Relaxed structures: P63/mmc Zr(10-11) on Pnma CaZrO3(001)

5 cells of Zr(10-11) on 2 of CaZrO3(001), with [4-51-3] along [110]; the film is strained by −1.1% and −1.5% in the plane and +1.5% along its normal. The learned potential PET-MAD placed the film on the substrate, for up to three pairs of terminations. DFT then relaxed up to 6 Å on each side of the interface, with the rest of the substrate held and the rest of the film rigid, and the same atoms of each slab alone.

The interface (Ca28O84Zr78), relaxed in r2SCAN+rVV10:
190
Lattice="5.7655 7.9986 0 -5.7655 7.9986 0 0 0 44.8" pbc="T T F"
O 2.03 3.935 7.176
O -3.737 8.067 7.174
O 2.029 8.067 7.174
O 2.03 11.934 7.176
O -0.222 6.001 7.364
O -0.222 13.999 7.364
Ca -2.593 6.002 7.682
Ca 3.173 6.002 7.682
Ca -2.65 9.999 7.896
Ca 3.115 9.999 7.896
O -0.271 2.001 7.962
Zr 0.277 4.067 8.002
Zr -5.488 7.933 8.001
Zr 0.278 7.933 8.001
O -0.271 9.999 7.962
Zr 0.277 12.066 8.002
O -1.674 4.366 9.104
O -1.673 7.634 9.105
O 4.093 7.634 9.105
O -1.674 12.365 9.104
O 1.03 4.343 9.807
O -4.735 7.654 9.806
O 1.03 7.654 9.806
O 1.03 12.342 9.807
O -3.167 9.998 10.129
O 2.599 9.998 10.129
Zr -2.842 3.998 10.736
Ca -0.319 5.999 10.719
Zr -2.842 8 10.735
Zr 2.924 8 10.735
Zr -2.842 11.996 10.736
Ca -0.319 13.998 10.719
Ca 0.325 2 10.893
Ca 0.325 9.998 10.893
O -2.644 5.999 11.348
O 3.121 5.999 11.348
O -1.179 3.514 11.891
O -1.178 8.484 11.89
O 4.588 8.484 11.89
O -1.179 11.513 11.891
O 1.732 3.545 12.455
O -4.034 8.453 12.455
O 1.732 8.453 12.455
O 1.732 11.544 12.455
O 0.239 5.999 12.954
O 0.239 13.998 12.954
Ca -2.581 9.998 13.477
Ca 3.185 9.998 13.477
Zr 0 0 13.552
Zr 0 3.999 13.552
Ca -3.185 5.999 13.627
Ca 2.581 5.999 13.627
Zr 0 7.999 13.552
Zr 0 11.998 13.552
O -0.239 2 14.149
O -0.239 9.998 14.149
O -1.732 4.454 14.648
O -1.732 7.544 14.648
O 4.034 7.544 14.648
O -1.732 12.452 14.648
O 1.151 4.454 15.241
O -4.615 7.544 15.241
O 1.151 7.544 15.241
O 1.151 12.452 15.241
O -3.122 9.998 15.74
O 2.644 9.998 15.74
Zr -2.883 3.999 16.338
Zr 2.883 3.999 16.338
Ca -0.302 5.999 16.263
Zr -2.883 7.999 16.338
Zr 2.883 7.999 16.338
Ca -0.302 13.998 16.263
Ca 0.302 2 16.413
Ca 0.302 9.998 16.413
O -2.644 5.999 16.935
O 3.122 5.999 16.935
O -1.151 3.545 17.434
O -1.151 8.453 17.434
O 4.615 8.453 17.434
O -1.151 11.544 17.434
O 1.732 3.545 18.027
O -4.034 8.453 18.027
O 1.732 8.453 18.027
O 1.732 11.544 18.027
O 0.239 5.999 18.526
O 0.239 13.998 18.526
Ca -2.581 9.998 19.049
Ca 3.185 9.998 19.049
Zr 0 0 19.124
Zr 0 3.999 19.124
Zr 0 7.999 19.124
Zr 0 11.998 19.124
Ca -3.185 5.999 19.199
Ca 2.581 5.999 19.199
O -0.239 2 19.721
O -0.239 9.998 19.721
O -1.732 4.454 20.22
O -1.732 7.544 20.22
O 4.034 7.544 20.22
O -1.732 12.452 20.22
O 1.148 4.456 20.818
O -4.618 7.542 20.818
O 1.163 7.554 20.803
O 1.163 12.442 20.803
O -3.118 9.998 21.287
O 2.619 9.998 21.304
Ca -0.306 6.047 21.795
Ca -0.306 13.95 21.795
Zr -2.88 8.013 21.927
Zr 2.88 8.01 21.906
Zr -2.88 11.984 21.927
Zr 2.88 11.987 21.906
Ca 0.31 2 21.967
Ca 0.287 9.998 21.959
O -2.624 5.982 22.492
O 3.142 6.016 22.492
O -1.083 8.366 22.905
O -1.083 11.631 22.905
O -1.175 3.49 23.04
O 4.59 8.508 23.04
O 1.743 3.5 23.59
O 1.728 8.42 23.647
O -4.023 8.498 23.59
O 1.728 11.576 23.647
O 0.301 6.004 24.047
O 0.301 13.993 24.047
Zr 0.054 4.07 24.621
Zr -5.712 7.928 24.621
Ca -3.028 5.712 24.74
Ca 2.738 6.286 24.74
Zr -0.083 8.003 24.655
Ca 3.243 9.998 24.668
Zr -0.083 11.994 24.655
Ca -3.095 9.998 25.113
O -0.634 9.998 25.262
O 0.182 2 25.543
O -1.699 3.99 25.858
O -1.524 7.099 25.933
O 4.067 8.008 25.858
O -1.524 12.898 25.933
Zr 0.056 9.998 27.331
Zr 0.029 0.534 27.452
Zr 0.029 3.465 27.452
Zr 0.031 6.658 27.48
Zr 0.031 13.339 27.48
Zr 2.71 8.324 27.591
Zr 2.71 11.673 27.592
Zr 2.75 4.906 27.672
Zr -3.015 7.094 27.672
Zr -2.99 9.999 28.387
Zr -1.287 2 29.857
Zr -1.27 5.206 29.873
Zr 4.496 6.792 29.873
Zr -1.15 8.32 29.981
Zr -1.15 11.677 29.981
Zr 1.484 10 30.234
Zr 1.411 3.659 30.347
Zr 1.475 6.763 30.292
Zr -4.355 8.342 30.347
Zr 1.475 13.237 30.292
Zr -2.557 3.599 32.418
Zr 3.209 5.199 32.418
Zr -2.557 6.799 32.418
Zr 3.209 8.399 32.418
Zr -2.557 9.998 32.418
Zr 0.123 2.002 32.802
Zr 0.123 5.202 32.802
Zr 0.123 8.401 32.802
Zr 0.123 11.601 32.802
Zr 0.123 14.8 32.802
Zr 1.927 3.597 34.889
Zr 1.927 6.796 34.889
Zr -3.838 8.396 34.889
Zr 1.927 9.996 34.889
Zr 1.927 13.195 34.889
Zr -1.161 3.604 35.36
Zr -1.161 6.803 35.36
Zr 4.604 8.403 35.36
Zr -1.161 10.002 35.36
Zr -1.161 13.202 35.36
Zr 0.775 2.001 37.304
Zr 0.775 5.2 37.304
Zr 0.775 8.399 37.304
Zr 0.775 11.599 37.304
Zr 0.776 14.798 37.304
Zr -2.384 5.207 37.657
Zr 3.381 6.806 37.657
Zr -2.384 8.406 37.657
Zr 3.381 10.006 37.657
Zr -2.384 11.605 37.657

The strained slab of P63/mmc Zr(10-11) alone (Zr50), relaxed in r2SCAN+rVV10:
50
Lattice="5.7655 7.9986 0 -5.7655 7.9986 0 0 0 24" pbc="T T F"
Zr -0.012 0.401 6.902
Zr -0.012 3.601 6.902
Zr -0.012 6.8 6.902
Zr -0.012 10 6.902
Zr -0.012 13.199 6.902
Zr 2.618 5.203 7.286
Zr -3.148 6.803 7.286
Zr 2.618 8.402 7.286
Zr -3.148 10.002 7.286
Zr 2.618 11.602 7.286
Zr -1.222 2.002 9.279
Zr -1.222 5.201 9.279
Zr 4.543 6.801 9.279
Zr -1.222 8.401 9.279
Zr -1.222 11.6 9.279
Zr 1.446 3.604 9.679
Zr 1.446 6.804 9.679
Zr -4.319 8.404 9.679
Zr 1.446 10.003 9.679
Zr 1.446 13.203 9.679
Zr -2.552 3.603 11.81
Zr 3.214 5.202 11.81
Zr -2.552 6.802 11.81
Zr 3.214 8.402 11.81
Zr -2.552 10.001 11.81
Zr 0.128 2.006 12.194
Zr 0.128 5.205 12.194
Zr 0.128 8.404 12.194
Zr 0.128 11.604 12.194
Zr 0.128 14.803 12.194
Zr 1.932 3.6 14.281
Zr 1.932 6.799 14.281
Zr -3.834 8.399 14.281
Zr 1.932 9.999 14.281
Zr 1.932 13.198 14.281
Zr -1.157 3.607 14.752
Zr -1.157 6.806 14.752
Zr 4.609 8.406 14.752
Zr -1.156 10.006 14.752
Zr -1.157 13.205 14.752
Zr 0.78 2.004 16.697
Zr 0.78 5.203 16.697
Zr 0.78 8.402 16.697
Zr 0.78 11.602 16.697
Zr 0.78 14.801 16.697
Zr -2.38 5.21 17.05
Zr 3.386 6.809 17.05
Zr -2.38 8.409 17.05
Zr 3.386 10.009 17.05
Zr -2.38 11.608 17.05
